Relaxed structures: Fddd TiGe2(010) on Pnma Ca2Ge(100)

2 cells of TiGe2(010) on 1 of Ca2Ge(100), with [100] along [010]; the film is strained by +3.0% and −3.9% in the plane and +0.0% along its normal. The learned potential PET-MAD placed the film on the substrate, for up to three pairs of terminations. DFT then relaxed up to 6 Å on each side of the interface, with the rest of the substrate held and the rest of the film rigid, and the same atoms of each slab alone.

The interface (24 Ca, 36 Ge and 12 Ti atoms), relaxed in r2SCAN+rVV10:
72
Lattice="4.8228 0 0 0 8.9986 0 0 0 48" pbc="T T F"
Ca 1.204 7.314 6.63
Ca 1.201 3.648 7.104
Ge 3.615 5.561 7.725
Ge 1.206 0.964 8.197
Ca 3.618 8.479 8.824
Ca 3.62 2.901 9.71
Ca 1.208 6.122 10.076
Ca 1.205 0.69 11.164
Ge 3.617 8.071 11.817
Ge 1.206 3.572 11.87
Ca 3.617 5.186 12.573
Ca 3.617 1.605 13.607
Ca 1.206 7.394 13.888
Ca 1.206 3.813 14.923
Ge 3.617 5.427 15.625
Ge 1.206 0.927 15.678
Ca 3.617 8.312 16.381
Ca 3.617 2.895 17.415
Ca 1.206 6.104 17.696
Ca 1.206 0.687 18.73
Ge 3.617 8.071 19.433
Ge 1.206 3.572 19.486
Ca 3.617 5.186 20.188
Ca 3.617 1.605 21.223
Ca 1.206 7.394 21.504
Ca 1.206 3.813 22.538
Ge 3.617 5.427 23.24
Ge 1.216 0.934 23.265
Ca 3.625 8.3 23.94
Ca 3.588 2.901 25.027
Ca 1.195 6.042 25.395
Ca 1.206 0.613 26.297
Ge 3.582 8.005 26.895
Ge 1.114 3.442 27.17
Ca 3.657 5.215 27.928
Ca 3.551 1.848 28.58
Ge 0.328 8.24 28.864
Ge 1.442 6.007 29.536
Ti 2.813 8.066 30.026
Ti 0.689 3.727 30.193
Ge 1.629 1.345 30.763
Ge 4.12 5.932 30.982
Ge 3.054 3.639 31.072
Ge 0.488 8.184 31.565
Ti 4.153 1.459 32.236
Ti 1.741 5.937 32.281
Ge 0.554 3.689 32.98
Ge 2.937 8.193 33.007
Ge 1.743 1.438 33.561
Ge 4.151 5.913 33.701
Ti 2.955 3.669 34.345
Ti 0.534 8.185 34.404
Ge 4.154 1.427 35.169
Ge 1.743 5.927 35.169
Ge 0.54 3.676 35.807
Ge 2.951 8.175 35.807
Ti 1.744 1.428 36.57
Ti 4.155 5.927 36.57
Ge 2.952 3.671 37.347
Ge 0.541 8.17 37.347
Ge 4.161 1.42 37.931
Ge 1.749 5.92 37.931
Ti 0.538 3.675 38.617
Ti 2.95 8.175 38.617
Ge 1.746 1.428 39.581
Ge 4.157 5.927 39.581
Ge 2.963 3.678 40.127
Ge 0.551 8.177 40.127
Ti 4.158 1.424 40.711
Ti 1.747 5.924 40.711
Ge 0.567 3.658 41.436
Ge 2.979 8.157 41.436

The strained slab of Fddd TiGe2(010) alone (24 Ge and 12 Ti atoms), relaxed in r2SCAN+rVV10:
36
Lattice="4.8228 0 0 0 8.9986 0 0 0 25.6" pbc="T T F"
Ge 4.112 1.447 6.789
Ge 1.716 5.936 6.789
Ti 0.53 3.669 7.535
Ti 2.942 8.168 7.538
Ge 1.712 1.401 8.076
Ge 4.129 5.902 8.077
Ge 2.937 3.641 8.627
Ge 0.525 8.141 8.636
Ti 4.142 1.398 9.63
Ti 1.728 5.898 9.63
Ge 0.521 3.651 10.325
Ge 2.933 8.15 10.326
Ge 1.729 1.399 10.918
Ge 4.139 5.898 10.918
Ti 2.935 3.648 11.656
Ti 0.523 8.147 11.656
Ge 4.137 1.398 12.483
Ge 1.726 5.897 12.483
Ge 0.523 3.646 13.121
Ge 2.934 8.146 13.121
Ti 1.726 1.398 13.885
Ti 4.138 5.897 13.885
Ge 2.935 3.641 14.661
Ge 0.524 8.14 14.661
Ge 4.144 1.391 15.245
Ge 1.732 5.89 15.245
Ti 0.521 3.646 15.931
Ti 2.932 8.145 15.931
Ge 1.729 1.398 16.895
Ge 4.14 5.897 16.895
Ge 2.945 3.648 17.441
Ge 0.534 8.148 17.441
Ti 4.141 1.395 18.026
Ti 1.73 5.894 18.026
Ge 0.55 3.628 18.75
Ge 2.961 8.127 18.75
